Relaxed point defects in CuLi3S2 (I-42d)

Each is one defect in a periodic cell, named by the atoms that it adds and removes. Nearby atoms may have rearranged, and its site needn't be the most stable one. Unless it was free, the lattice is the bulk crystal's, which may come from another functional.

Ni in place of one Cu atom (Cu9Li30NiS20, charge +1, atomic moments summing to 1.8 μB), relaxed in r2SCAN:
60
Lattice="8.4021 2.8007 -5.6101 -2.8007 8.4021 -5.6101 8.4021 2.8007 5.6101" pbc="T T T"
Cu 5.587 8.406 -8.426
Li 5.61 11.191 -8.374
Li 8.417 11.17 -8.407
S 4.212 7.035 -7.025
S 1.418 9.771 -7.027
S 7.008 9.765 -7.014
Li 2.802 5.596 -5.595
Li 5.583 5.619 -5.59
Li 8.411 5.677 -5.584
Li 0.08 8.394 -5.628
Cu 2.815 8.391 -5.617
Li 5.61 8.403 -5.64
Cu 8.415 8.416 -5.61
Li 5.604 11.198 -5.614
Li 8.394 11.205 -5.584
Li 11.196 11.189 -5.634
S 12.698 12.634 -4.251
S 4.165 4.201 -4.217
S 9.74 4.156 -4.24
S 1.441 6.99 -4.214
S 7.032 7.011 -4.2
S 4.171 9.795 -4.21
S 9.762 9.818 -4.192
Li 2.805 2.805 -2.839
Li 5.601 2.821 -2.806
Li 0.002 5.594 -2.778
Cu 2.803 5.6 -2.807
Li 5.594 5.599 -2.775
Cu 8.405 5.582 -2.817
Li 11.214 5.599 -2.776
Li 2.803 8.385 -2.839
Li 5.579 8.389 -2.81
Li 8.418 8.386 -2.837
Li 11.204 8.395 -2.809
Li 13.99 8.405 -2.848
Li 5.609 11.194 -2.85
Cu 8.397 11.196 -2.791
Li 11.203 11.189 -2.772
S 1.405 4.234 -1.4
S 7.001 4.227 -1.407
S 12.594 4.223 -1.41
S 4.197 6.961 -1.4
S 9.792 6.952 -1.422
S 15.402 6.956 -1.402
S 6.985 9.864 -1.354
Li 2.818 2.805 -0.028
Li 5.609 2.795 0.019
Li 2.803 5.596 -0.02
Cu 5.597 5.585 -0.001
Li 8.397 5.59 -0.027
Cu 11.19 5.608 -0.005
Li 13.935 5.596 -0.021
Li 5.608 8.329 0.02
Li 8.418 8.378 0.021
S 4.235 4.182 1.408
S 9.833 4.201 1.403
S 6.973 6.985 1.405
Cu 5.603 2.77 2.798
Li 8.427 5.614 2.787
Ni 8.382 2.844 5.571

Ni in place of one Cu atom (Cu9Li30NiS20, charge +3, atomic moments summing to 3.6 μB), relaxed in r2SCAN:
60
Lattice="8.4021 2.8007 -5.6101 -2.8007 8.4021 -5.6101 8.4021 2.8007 5.6101" pbc="T T T"
Cu 5.614 8.406 -8.419
Li 8.404 11.184 -8.412
Li 5.589 11.193 -8.348
S 4.214 7.061 -7.033
S 1.403 9.754 -7.028
S 7.005 9.756 -7.021
Li 5.589 5.615 -5.589
Li 8.389 5.661 -5.609
Li 0.088 8.4 -5.623
Cu 2.839 8.382 -5.608
Li 5.614 8.406 -5.623
Cu 8.425 8.415 -5.615
Li 8.395 11.198 -5.61
Li 11.188 11.199 -5.636
S 4.131 4.209 -4.204
S 9.666 4.168 -4.234
S 1.455 7.003 -4.217
S 7.047 7.014 -4.214
S 4.148 9.8 -4.205
S 9.75 9.817 -4.199
S 12.693 12.652 -4.244
Li 5.597 11.2 -2.875
Li 2.803 2.783 -2.823
Li 5.585 2.826 -2.793
Li 0.005 5.598 -2.801
Cu 2.795 5.572 -2.821
Li 5.602 5.604 -2.796
Cu 8.413 5.584 -2.804
Li 11.212 5.614 -2.789
Li 2.801 8.387 -2.819
Li 5.574 8.388 -2.823
Li 8.421 8.377 -2.838
Li 11.205 8.402 -2.81
Li 13.992 8.394 -2.82
Cu 8.398 11.199 -2.822
Li 11.198 11.199 -2.79
S 1.401 4.27 -1.391
S 6.989 4.253 -1.399
S 12.586 4.257 -1.407
S 9.788 6.944 -1.418
S 15.444 6.893 -1.354
S 4.196 6.951 -1.407
S 6.99 9.883 -1.398
Li 2.81 2.806 -0.021
Li 5.604 2.782 0.006
Li 8.395 2.802 0
Li 2.826 5.599 -0.007
Cu 5.623 5.589 0.001
Li 8.406 5.591 -0.014
Cu 11.211 5.589 -0.004
Li 13.942 5.6 0
Li 5.591 8.324 0.001
Li 8.409 8.386 0.02
Li 11.199 8.393 -0.011
Ni 5.652 11.165 -0.02
S 4.261 4.178 1.412
S 9.85 4.206 1.395
S 6.945 6.992 1.417
Cu 5.614 2.791 2.812
Li 8.421 5.607 2.803

Ni in place of one Cu atom (Cu9Li30NiS20, atomic moments summing to 1 μB), loosely relaxed in r2SCAN:
60
Lattice="8.4021 2.8007 -5.6101 -2.8007 8.4021 -5.6101 8.4021 2.8007 5.6101" pbc="T T T"
Li 5.61 11.187 -8.471
Cu 5.59 8.395 -8.429
Li 8.401 11.189 -8.423
S 4.201 7.027 -7.017
S 1.403 9.761 -7.021
S 6.998 9.761 -7.023
Li 2.8 5.589 -5.59
Li 5.595 5.596 -5.608
Li 8.402 5.607 -5.587
Li 0.013 8.387 -5.636
Cu 2.803 8.39 -5.614
Li 5.602 8.392 -5.641
Cu 8.401 8.395 -5.613
Li 5.602 11.189 -5.614
Li 8.396 11.193 -5.586
Li 11.192 11.185 -5.62
S 4.168 4.192 -4.212
S 9.789 4.209 -4.232
S 1.432 6.987 -4.211
S 7.028 6.997 -4.208
S 4.173 9.794 -4.207
S 9.762 9.791 -4.205
S 12.634 12.578 -4.243
Li 2.802 2.788 -2.839
Li 5.606 2.79 -2.818
Li -0.002 5.588 -2.78
Cu 2.802 5.591 -2.808
Li 5.6 5.591 -2.779
Cu 8.404 5.585 -2.82
Li 11.206 5.594 -2.787
Li 2.799 8.391 -2.838
Li 5.598 8.391 -2.804
Li 8.404 8.385 -2.829
Li 11.203 8.389 -2.808
Li 14.001 8.394 -2.832
Li 5.597 11.187 -2.755
Cu 8.393 11.179 -2.793
Li 11.203 11.191 -2.788
S 1.403 4.223 -1.407
S 7.004 4.215 -1.411
S 12.596 4.219 -1.41
S 4.199 6.96 -1.403
S 9.804 6.953 -1.41
S 15.388 6.981 -1.388
S 7.01 9.801 -1.373
Ni 0.01 0.012 -0.003
Li 2.81 2.797 -0.01
Li 5.603 2.788 0.023
Li 2.8 5.59 -0.026
Cu 5.602 5.59 -0.004
Li 8.4 5.589 -0.031
Cu 11.2 5.59 -0.002
Li 14 5.584 -0.035
Li 5.606 8.381 0.021
Li 8.411 8.379 0.005
S 4.24 4.19 1.4
S 9.827 4.189 1.404
S 6.968 6.988 1.403
Cu 5.605 2.797 2.812
Li 8.403 5.589 2.807

Ni in place of one Cu atom (Cu23Li72NiS48, charge -1), relaxed in r2SCAN:
144
Lattice="-8.4021 -8.4021 -5.6101 8.4021 -8.4021 -5.6101 5.6014 -5.6014 11.2202" pbc="T T T"
S 1.495 -15.283 -9.696
Li 0.036 -16.77 -8.627
Li -2.792 -14.005 -8.398
Cu 0.035 -13.986 -8.399
Li 2.855 -13.953 -8.333
S -1.393 -15.364 -7.023
S 1.409 -12.602 -6.973
Li 0.002 -16.801 -5.658
Li 2.801 -16.805 -5.587
Cu -2.794 -14.003 -5.628
Li 0.001 -13.997 -5.642
Cu 2.809 -13.992 -5.591
Li -5.629 -11.165 -5.625
Li -2.819 -11.196 -5.582
Li -0.001 -11.19 -5.6
Li 2.813 -11.186 -5.572
Li 5.635 -11.167 -5.631
S 4.167 -18.208 -4.203
S 1.429 -15.404 -4.211
S -1.436 -12.597 -4.205
S 4.175 -12.596 -4.198
S -4.181 -9.788 -4.208
S 1.429 -9.791 -4.194
S 7.03 -9.807 -4.232
S -1.435 -7.004 -4.214
S 4.163 -6.999 -4.206
Cu 2.799 -16.813 -2.808
Li 5.604 -16.821 -2.768
Li -2.804 -13.998 -2.835
Li -0.001 -14.003 -2.808
Li 2.805 -14.007 -2.831
Li 5.6 -14.002 -2.797
Li -5.612 -11.189 -2.79
Cu -2.817 -11.187 -2.811
Li -0.003 -11.199 -2.775
Cu 2.806 -11.203 -2.801
Li 5.629 -11.182 -2.811
Cu 8.375 -11.173 -2.834
Li -5.585 -8.36 -2.784
Li -2.808 -8.394 -2.83
Li -0.003 -8.395 -2.801
Li 2.812 -8.398 -2.827
Li 5.634 -8.412 -2.829
Cu -2.785 -5.596 -2.797
Li 0.005 -5.595 -2.782
Cu 2.804 -5.593 -2.81
S 1.401 -18.178 -1.41
S 4.2 -15.445 -1.402
S -4.203 -12.568 -1.406
S 1.4 -12.573 -1.403
S 6.995 -12.576 -1.397
S -1.401 -9.829 -1.399
S 4.205 -9.836 -1.4
S 9.8 -9.826 -1.418
S -4.173 -6.962 -1.366
S 1.404 -6.971 -1.4
S -1.397 -4.253 -1.404
S 4.198 -4.228 -1.407
Li 2.808 -16.824 -0.023
Cu 5.603 -16.85 0.004
Li -2.802 -14 -0.001
Li -0.002 -14.009 0.035
Li 2.798 -14.016 0
Li 5.597 -14.014 0.027
Li 8.396 -14.002 0.001
Li -2.807 -11.202 -0.02
Cu -0.006 -11.207 0.005
Li 2.801 -11.205 -0.025
Cu 5.6 -11.208 -0.006
Li 8.406 -11.199 -0.046
Cu 11.189 -11.192 -0.009
Li -2.797 -8.399 0.016
Li 0.001 -8.401 0.032
Li 2.804 -8.403 0
Li 5.609 -8.392 0.01
Li -2.788 -5.588 -0.008
Cu 0.005 -5.603 0.004
Li 2.802 -5.588 -0.028
Li -0.002 -2.803 0.026
Li 5.613 -19.798 0.068
S 4.245 -18.222 1.399
S 1.371 -15.412 1.394
S 6.963 -15.409 1.401
S -1.366 -12.597 1.392
S 4.225 -12.609 1.404
S 9.825 -12.605 1.392
S 1.37 -9.806 1.403
S 6.969 -9.8 1.392
S -1.365 -7.003 1.414
S 4.232 -7.001 1.401
S 1.374 -4.208 1.406
Li 2.799 -16.815 2.796
Li 5.6 -16.813 2.783
Li 8.401 -16.791 2.812
Cu -0.033 -14.033 2.829
Li 2.774 -14.007 2.839
Cu 5.593 -14.01 2.807
Li 8.405 -14 2.825
Cu 11.232 -14.02 2.826
Li -2.814 -11.231 2.834
Li -0.01 -11.214 2.794
Li 2.787 -11.213 2.815
Li 5.6 -11.202 2.77
Li 8.408 -11.203 2.793
Li 11.222 -11.247 2.789
Cu -0.01 -8.416 2.819
Li 2.797 -8.403 2.83
Cu 5.601 -8.403 2.796
Li 8.404 -8.405 2.82
Li -0.001 -5.59 2.782
Li 2.798 -5.596 2.803
S -1.428 -15.371 4.199
S 4.192 -15.371 4.208
S 9.777 -15.369 4.201
S 12.596 -12.669 4.196
S 1.381 -12.639 4.219
S 6.996 -12.632 4.202
S -1.402 -9.786 4.221
S 4.202 -9.774 4.197
S 1.398 -7.032 4.204
S 7.002 -7.036 4.201
Cu 2.758 -14.002 5.607
Li 5.592 -14 5.583
Cu 8.401 -13.997 5.61
Li 11.203 -14.008 5.579
Li -0.188 -13.95 5.609
Li 2.792 -11.202 5.639
Li 5.6 -11.201 5.608
Li 8.407 -11.201 5.635
Li 11.228 -11.232 5.591
Li 0 -8.405 5.587
Cu 2.806 -8.394 5.607
Li 5.599 -8.401 5.586
Cu 8.404 -8.409 5.607
Li 2.797 -5.595 5.638
Li 0.014 -11.18 5.656
S 1.46 -9.775 7.024
S 7.028 -9.801 7.007
S 4.168 -6.999 6.985
Li 2.818 -8.378 8.402
Li 5.585 -8.368 8.444
Li 8.364 -8.377 8.405
Li 5.6 -5.605 8.438
Ni 5.276 -5.948 10.911

Ni in place of one Cu atom (Cu23Li72NiS48, charge +2, atomic moments summing to 2.7 μB), relaxed in r2SCAN:
144
Lattice="-8.4021 -8.4021 -5.6101 8.4021 -8.4021 -5.6101 5.6014 -5.6014 11.2202" pbc="T T T"
S 1.298 -15.43 -9.842
Li -2.804 -13.992 -8.383
Cu 0.003 -13.998 -8.411
Li 2.8 -13.994 -8.386
S -1.404 -15.358 -7.002
S 1.396 -12.643 -7.016
Li 0.002 -16.801 -5.583
Li 2.807 -16.809 -5.574
Cu -2.802 -13.996 -5.598
Li 0.006 -14.001 -5.619
Cu 2.803 -14.007 -5.613
Li -2.792 -11.196 -5.589
Li -0.003 -11.2 -5.612
Li 2.794 -11.204 -5.59
Li 5.59 -11.214 -5.637
Ni -8.353 -8.435 -5.63
Cu 2.783 -8.401 -5.609
S 4.168 -18.216 -4.192
S 1.448 -15.402 -4.202
S -1.44 -12.601 -4.209
S 4.172 -12.596 -4.218
S -4.166 -9.804 -4.206
S 1.437 -9.805 -4.209
S 7.08 -9.759 -4.24
S -1.439 -7.003 -4.207
S 4.158 -6.997 -4.201
Li 2.796 -19.594 -2.819
Li 0.011 -16.807 -2.778
Cu 2.806 -16.8 -2.795
Li 5.605 -16.796 -2.785
Li -2.796 -14.004 -2.828
Li 0.005 -14.002 -2.806
Li 2.808 -13.996 -2.827
Li 5.605 -13.999 -2.811
Cu -2.787 -11.212 -2.802
Li 0.006 -11.202 -2.789
Cu 2.805 -11.203 -2.807
Li 5.591 -11.204 -2.784
Cu 8.402 -11.188 -2.81
Li -5.595 -8.425 -2.788
Li -2.793 -8.406 -2.826
Li -0.001 -8.407 -2.807
Li 2.793 -8.404 -2.827
Li 5.588 -8.376 -2.789
Cu -2.807 -5.614 -2.815
Li 0 -5.614 -2.789
Cu 2.796 -5.597 -2.795
Li 8.392 -8.399 -2.746
S 1.41 -18.171 -1.39
S 4.204 -15.433 -1.403
S -4.201 -12.565 -1.402
S 1.406 -12.561 -1.405
S 7.016 -12.542 -1.416
S -1.402 -9.845 -1.405
S 4.211 -9.836 -1.413
S 9.806 -9.84 -1.395
S -4.212 -6.969 -1.411
S 1.4 -6.966 -1.405
S -1.408 -4.246 -1.412
S 4.197 -4.236 -1.398
Li 5.593 -19.532 0.018
Cu 0 -16.8 0.003
Li 2.803 -16.791 -0.019
Cu 5.602 -16.778 -0.001
Li 0.005 -13.998 0.008
Li 2.803 -13.994 -0.001
Li 5.605 -13.991 0.017
Li 8.41 -14 -0.001
Cu -5.589 -11.21 0.009
Li -2.797 -11.204 -0.026
Cu 0.018 -11.195 -0.014
Li 2.812 -11.199 -0.026
Cu 5.609 -11.197 0.001
Li 8.412 -11.201 -0.005
Li -2.799 -8.41 0
Li 0 -8.404 0.016
Li 2.803 -8.402 -0.004
Li 5.603 -8.405 0.031
Li -2.802 -5.612 -0.026
Cu -0.001 -5.623 -0.007
Li 2.8 -5.61 -0.02
Li -0.015 -2.878 0.015
Li 2.816 -2.82 0.023
S 4.232 -18.192 1.41
S 1.354 -15.398 1.408
S 6.965 -15.396 1.396
S -1.36 -12.603 1.399
S 4.244 -12.597 1.398
S 9.859 -12.608 1.421
S 1.363 -9.802 1.397
S 6.969 -9.805 1.409
S -1.365 -7.004 1.4
S 4.241 -7.003 1.403
S 1.363 -4.199 1.401
Li 2.798 -16.794 2.814
Li 5.602 -16.79 2.783
Li 8.394 -16.803 2.798
Cu 0.002 -13.991 2.802
Li 2.814 -13.998 2.822
Cu 5.607 -13.999 2.804
Li 8.399 -14.004 2.828
Cu 11.217 -13.998 2.818
Li -2.775 -11.194 2.796
Li 0.009 -11.192 2.772
Li 2.807 -11.198 2.796
Li 5.604 -11.204 2.786
Li 8.402 -11.205 2.816
Cu 0.012 -8.398 2.796
Li 2.804 -8.402 2.82
Cu 5.608 -8.401 2.808
Li 0.002 -5.607 2.779
Li 2.805 -5.606 2.806
Li 2.808 -2.809 2.835
S -1.418 -15.358 4.208
S 4.202 -15.362 4.206
S 9.801 -15.369 4.207
S 1.397 -12.64 4.204
S 7.001 -12.643 4.207
S -1.401 -9.761 4.207
S 4.199 -9.765 4.205
S 1.399 -7.041 4.205
S 7.007 -7.044 4.205
S 12.644 -12.69 4.253
Li 0.075 -14.009 5.595
Cu 2.827 -14.003 5.608
Li 5.606 -14.004 5.59
Li 11.139 -13.999 5.6
Li 0.004 -11.19 5.583
Li 2.807 -11.205 5.628
Li 5.598 -11.207 5.607
Li 8.395 -11.204 5.632
Li 11.192 -11.192 5.64
Li -0.001 -8.394 5.586
Cu 2.797 -8.41 5.594
Li 5.604 -8.406 5.579
Li 2.803 -5.604 5.624
Li 5.602 -5.605 5.587
S 1.426 -9.813 7.005
S 7.037 -9.806 7.011
S 4.159 -7.01 7.008
Li 2.787 -8.411 8.381
Li 5.576 -8.429 8.388
Li 8.409 -8.418 8.382
Li 5.597 -5.603 8.358
